Relaxed structures: Pm-3m LaMg(100) on I4/mmm Ba4As2O(001)

8 cells of LaMg(100) on 5 of Ba4As2O(001), with [01-1] along [2-10]; the film is strained by +2.5% and +2.5% in the plane and −4.1% along its normal. The learned potential PET-MAD placed the film on the substrate, for up to three pairs of terminations. DFT then relaxed up to 6 Å on each side of the interface, with the rest of the substrate held and the rest of the film rigid, and the same atoms of each slab alone.

The interface (30 As, 60 Ba, 24 La, 24 Mg and 15 O atoms), relaxed in r2SCAN+rVV10:
153
Lattice="5.1361 10.2722 0 -10.2722 5.1361 0 0 0 50.4" pbc="T T F"
Ba 0.001 0.014 7.669
Ba -5.135 5.15 7.669
Ba 0.001 5.15 7.669
Ba -5.135 10.286 7.669
Ba 0.001 10.286 7.669
As -2.571 2.566 8.401
As -7.707 7.702 8.401
As -2.571 7.702 8.401
As 2.565 7.702 8.401
As -2.571 12.838 8.401
O 0.003 0.004 10.233
O -5.133 5.14 10.233
O 0.003 5.14 10.233
O -5.133 10.276 10.233
O 0.003 10.276 10.233
Ba -5.139 2.574 10.648
Ba -0.003 2.574 10.648
Ba -7.707 5.139 10.645
Ba -2.571 5.139 10.645
Ba 2.565 5.139 10.645
Ba -5.139 7.71 10.648
Ba -0.003 7.71 10.648
Ba -2.571 10.275 10.645
Ba 2.565 10.275 10.645
Ba -5.139 12.846 10.648
As -2.568 2.568 13.138
As -7.704 7.704 13.138
As -2.568 7.704 13.138
As 2.568 7.704 13.138
As -2.568 12.84 13.138
Ba 0 0 13.817
Ba -5.136 5.136 13.817
Ba 0 5.136 13.817
Ba -5.136 10.272 13.817
Ba 0 10.272 13.817
Ba -2.568 2.568 16.399
Ba -7.704 7.704 16.399
Ba -2.568 7.704 16.399
Ba 2.568 7.704 16.399
Ba -2.568 12.84 16.399
As 0 0 17.077
As -5.136 5.136 17.077
As 0 5.136 17.077
As -5.136 10.272 17.077
As 0 10.272 17.077
Ba -5.136 2.568 19.418
O -2.568 2.568 19.418
Ba 0 2.568 19.418
Ba -7.704 5.136 19.418
Ba -2.568 5.136 19.418
Ba 2.568 5.136 19.418
O -7.704 7.704 19.418
Ba -5.136 7.704 19.418
O -2.568 7.704 19.418
Ba 0 7.704 19.418
O 2.568 7.704 19.418
Ba -2.568 10.272 19.418
Ba 2.568 10.272 19.418
Ba -5.136 12.84 19.418
O -2.568 12.84 19.418
As 0 0 21.76
As -5.136 5.136 21.76
As 0 5.136 21.76
As -5.136 10.272 21.76
As 0 10.272 21.76
Ba -2.568 2.568 22.438
Ba -7.704 7.704 22.438
Ba -2.568 7.704 22.438
Ba 2.568 7.704 22.438
Ba -2.568 12.84 22.438
Ba 0 0 25.02
Ba -5.136 5.136 25.02
Ba 0 5.136 25.02
Ba -5.136 10.272 25.02
Ba 0 10.272 25.02
As -2.568 2.568 25.698
As -7.704 7.704 25.698
As -2.568 7.704 25.698
As 2.568 7.704 25.698
As -2.568 12.84 25.698
Ba -5.102 2.571 27.908
Ba 0.01 2.565 27.911
Ba -7.712 5.096 27.948
O -5.146 5.139 27.937
Ba -2.582 5.203 27.917
Ba -2.56 10.251 27.911
Ba -5.218 7.706 27.951
Ba 2.57 10.245 28.144
O -0.012 10.272 28.128
Ba -5.159 12.807 28.125
O -0.031 5.111 28.222
O -5.136 15.395 28.188
Ba 0.041 7.709 28.329
O -5.132 10.244 28.266
Ba 2.537 5.2 28.353
As -2.679 2.49 30.34
As -2.614 12.859 30.288
As -7.721 7.731 30.396
As -2.502 7.633 30.462
Ba -5.196 5.098 30.863
Ba -10.012 5.25 30.926
As 2.519 7.739 30.93
Ba -0.178 10.686 30.94
Ba -0.502 4.785 30.962
Ba -4.835 9.918 30.967
La -1.966 12.903 33.238
La -2.924 3.276 33.306
La 1.858 5.279 33.339
La -7.715 6.805 33.298
La -0.13 8.192 33.273
La -3.595 7.417 33.359
La 3.028 9.903 33.396
La -5.673 12.13 33.436
Mg -5.372 5.014 34.994
Mg -0.184 2.485 35.07
Mg -1.29 5.81 35.115
Mg -2.824 10.187 35.074
Mg 0.583 11.242 35.062
Mg -4.183 14.482 35.132
Mg -6.161 9.017 35.201
Mg 2.247 7.622 35.614
La -2.959 3.601 37.046
La 1.147 4.936 37.148
La -7.765 6.434 37.092
La -3.919 7.419 37.074
La -0.351 8.811 37.134
La 3.549 10.263 37.113
La -5.293 11.55 37.138
La -1.617 12.875 37.08
Mg -0.224 2.462 39.058
Mg -5.36 5.029 39.058
Mg -1.508 6.314 39.058
Mg 2.345 7.598 39.058
Mg -6.644 8.882 39.058
Mg -2.792 10.166 39.058
Mg 1.06 11.45 39.058
Mg -4.076 14.018 39.058
La -2.792 3.744 40.957
La 1.06 5.028 40.957
La -7.928 6.312 40.957
La -4.076 7.596 40.957
La -0.224 8.88 40.957
La 3.628 10.164 40.957
La -5.36 11.448 40.957
La -1.508 12.732 40.957
Mg -0.22 2.456 42.844
Mg -5.356 5.024 42.844
Mg -1.504 6.308 42.844
Mg 2.348 7.592 42.844
Mg -6.64 8.876 42.844
Mg -2.788 10.16 42.844
Mg 1.064 11.444 42.844
Mg -4.072 14.012 42.844

The strained slab of Pm-3m LaMg(100) alone (24 La and 24 Mg atoms), relaxed in r2SCAN+rVV10:
48
Lattice="5.1361 10.2722 0 -10.2722 5.1361 0 0 0 22.4" pbc="T T F"
La -2.844 3.71 6.479
La 1.008 4.994 6.479
La -7.98 6.278 6.479
La -4.128 7.562 6.479
La -0.276 8.846 6.479
La 3.576 10.13 6.479
La -5.412 11.414 6.479
La -1.56 12.698 6.479
Mg -0.276 2.426 8.251
Mg -5.412 4.994 8.251
Mg -1.56 6.278 8.251
Mg 2.292 7.562 8.251
Mg -6.696 8.846 8.251
Mg -2.844 10.13 8.251
Mg 1.008 11.414 8.251
Mg -4.128 13.982 8.251
La -2.843 3.71 10.096
La 1.009 4.994 10.096
La -7.979 6.278 10.096
La -4.127 7.562 10.096
La -0.275 8.846 10.096
La 3.577 10.13 10.096
La -5.411 11.414 10.096
La -1.559 12.698 10.096
Mg -0.275 2.427 12.029
Mg -5.411 4.995 12.029
Mg -1.559 6.279 12.029
Mg 2.293 7.563 12.029
Mg -6.695 8.847 12.029
Mg -2.843 10.131 12.029
Mg 1.009 11.415 12.029
Mg -4.127 13.983 12.029
La -2.844 3.709 13.928
La 1.008 4.993 13.928
La -7.98 6.277 13.928
La -4.128 7.561 13.928
La -0.276 8.845 13.928
La 3.576 10.129 13.928
La -5.412 11.413 13.928
La -1.56 12.697 13.928
Mg -0.272 2.421 15.815
Mg -5.408 4.989 15.815
Mg -1.556 6.273 15.815
Mg 2.297 7.557 15.815
Mg -6.692 8.841 15.815
Mg -2.84 10.125 15.815
Mg 1.012 11.409 15.815
Mg -4.124 13.977 15.815

The interface (30 As, 60 Ba, 24 La, 24 Mg and 15 O atoms), relaxed in r2SCAN+rVV10:
153
Lattice="5.1361 10.2722 0 -10.2722 5.1361 0 0 0 50.4" pbc="T T F"
Ba 0.001 0.014 7.581
Ba -5.135 5.15 7.581
Ba 0.001 5.15 7.581
Ba -5.135 10.286 7.581
Ba 0.001 10.286 7.581
As -2.571 2.566 8.313
As -7.707 7.702 8.313
As -2.571 7.702 8.313
As 2.565 7.702 8.313
As -2.571 12.838 8.313
O 0.003 0.004 10.145
O -5.133 5.14 10.145
O 0.003 5.14 10.145
O -5.133 10.276 10.145
O 0.003 10.276 10.145
Ba -5.139 2.574 10.561
Ba -0.003 2.574 10.561
Ba -7.707 5.139 10.557
Ba -2.571 5.139 10.557
Ba 2.565 5.139 10.557
Ba -5.139 7.71 10.561
Ba -0.003 7.71 10.561
Ba -2.571 10.275 10.557
Ba 2.565 10.275 10.557
Ba -5.139 12.846 10.561
As -2.568 2.568 13.051
As -7.704 7.704 13.051
As -2.568 7.704 13.051
As 2.568 7.704 13.051
As -2.568 12.84 13.051
Ba 0 0 13.729
Ba -5.136 5.136 13.729
Ba 0 5.136 13.729
Ba -5.136 10.272 13.729
Ba 0 10.272 13.729
Ba -2.568 2.568 16.311
Ba -7.704 7.704 16.311
Ba -2.568 7.704 16.311
Ba 2.568 7.704 16.311
Ba -2.568 12.84 16.311
As 0 0 16.989
As -5.136 5.136 16.989
As 0 5.136 16.989
As -5.136 10.272 16.989
As 0 10.272 16.989
Ba -5.136 2.568 19.331
O -2.568 2.568 19.331
Ba 0 2.568 19.331
Ba -7.704 5.136 19.331
Ba -2.568 5.136 19.331
Ba 2.568 5.136 19.331
O -7.704 7.704 19.331
Ba -5.136 7.704 19.331
O -2.568 7.704 19.331
Ba 0 7.704 19.331
O 2.568 7.704 19.331
Ba -2.568 10.272 19.331
Ba 2.568 10.272 19.331
Ba -5.136 12.84 19.331
O -2.568 12.84 19.331
As 0 0 21.672
As -5.136 5.136 21.672
As 0 5.136 21.672
As -5.136 10.272 21.672
As 0 10.272 21.672
Ba -2.568 2.568 22.35
Ba -7.704 7.704 22.35
Ba -2.568 7.704 22.35
Ba 2.568 7.704 22.35
Ba -2.568 12.84 22.35
Ba 0 0 24.932
Ba -5.136 5.136 24.932
Ba 0 5.136 24.932
Ba -5.136 10.272 24.932
Ba 0 10.272 24.932
As -2.568 2.568 25.61
As -7.704 7.704 25.61
As -2.568 7.704 25.61
As 2.568 7.704 25.61
As -2.568 12.84 25.61
Ba 0.007 2.588 27.942
Ba -7.689 5.137 27.973
Ba -2.558 5.136 28.043
Ba -0.006 7.699 27.964
Ba -2.594 10.248 28.019
Ba -7.681 10.279 28.012
Ba 0.028 12.813 27.969
Ba -5.132 7.687 28.127
Ba 2.573 10.277 28.056
Ba -5.158 12.838 28.076
O -10.257 5.144 28.212
O 0.02 5.146 28.215
O -5.127 5.106 28.269
O -0.019 10.258 28.278
O -5.13 10.261 28.418
As -2.535 12.828 30.123
As -2.488 2.571 30.248
As 2.493 7.702 30.248
As -7.731 7.751 30.234
As -2.55 7.657 30.376
Ba 0.074 0.185 30.992
Ba -5.098 4.914 31.048
Ba 0.065 5.167 31.035
Ba -0.068 10.174 31.019
Ba -5.151 10.228 31.167
Mg -2.76 12.712 32.661
Mg -2.217 2.66 32.941
Mg -7.746 7.927 32.865
Mg 2.415 7.99 32.856
Mg -2.727 6.938 33
Mg -0.085 12.244 34.007
Mg -6.982 5.107 34.128
Mg -5.123 14.185 34.133
La -0.173 5.29 35.355
La -1.483 9.299 35.441
La -3.775 4.418 35.49
La -5.314 7.896 35.533
La 2.396 10.47 35.516
La -6.528 11.49 35.546
La -9.39 6.817 35.61
La -2.736 12.79 35.866
Mg -6.655 5.342 37.367
Mg 1.112 7.852 37.421
Mg -0.019 11.828 37.409
Mg -5.331 14.294 37.402
Mg -1.544 2.828 37.526
Mg -2.626 6.739 37.5
Mg -7.9 9.176 37.527
Mg -4.045 10.33 37.579
La -4.021 4.053 39.383
La -0.169 5.337 39.383
La -9.157 6.621 39.383
La -5.305 7.905 39.383
La -1.453 9.189 39.383
La 2.399 10.473 39.383
La -6.589 11.757 39.383
La -2.737 13.041 39.383
Mg -1.448 2.767 41.211
Mg -6.584 5.335 41.211
Mg -2.732 6.619 41.211
Mg 1.121 7.903 41.211
Mg -7.868 9.187 41.211
Mg -4.016 10.472 41.211
Mg -0.164 11.755 41.211
Mg -5.3 14.323 41.211
La -4.015 4.048 42.963
La -0.163 5.332 42.963
La -9.151 6.617 42.963
La -5.299 7.901 42.963
La -1.447 9.185 42.963
La 2.405 10.469 42.963
La -6.583 11.753 42.963
La -2.731 13.037 42.963

The strained slab of Pm-3m LaMg(100) alone (24 La and 24 Mg atoms), relaxed in r2SCAN+rVV10:
48
Lattice="5.1361 10.2722 0 -10.2722 5.1361 0 0 0 22.4" pbc="T T F"
Mg -1.345 2.89 6.392
Mg -6.65 5.164 6.393
Mg -2.558 6.532 6.392
Mg 1.051 7.728 6.391
Mg -8.009 9.234 6.392
Mg -3.912 10.595 6.391
Mg -0.303 11.806 6.392
Mg -5.124 14.239 6.392
La -5.283 7.882 8.288
La 2.421 10.449 8.287
La -3.998 4.03 8.367
La -9.134 6.598 8.377
La -1.43 9.167 8.377
La -6.566 11.734 8.366
La -0.147 5.313 8.459
La -2.715 13.017 8.458
Mg -1.454 2.704 10.3
Mg -6.543 5.352 10.3
Mg -2.757 6.617 10.299
Mg 1.161 7.92 10.3
Mg -7.808 9.149 10.3
Mg -4.022 10.409 10.3
Mg -0.104 11.717 10.3
Mg -5.325 14.321 10.3
La -3.999 4.03 12.233
La -0.147 5.314 12.233
La -9.135 6.598 12.233
La -5.283 7.882 12.233
La -1.431 9.166 12.233
La 2.421 10.45 12.233
La -6.567 11.734 12.233
La -2.715 13.018 12.233
Mg -1.426 2.745 14.061
Mg -6.562 5.313 14.061
Mg -2.71 6.597 14.061
Mg 1.142 7.881 14.061
Mg -7.846 9.165 14.061
Mg -3.994 10.449 14.061
Mg -0.141 11.733 14.061
Mg -5.278 14.301 14.061
La -3.993 4.026 15.814
La -0.141 5.31 15.814
La -9.129 6.594 15.814
La -5.277 7.878 15.814
La -1.425 9.162 15.814
La 2.427 10.446 15.814
La -6.561 11.73 15.814
La -2.709 13.014 15.814
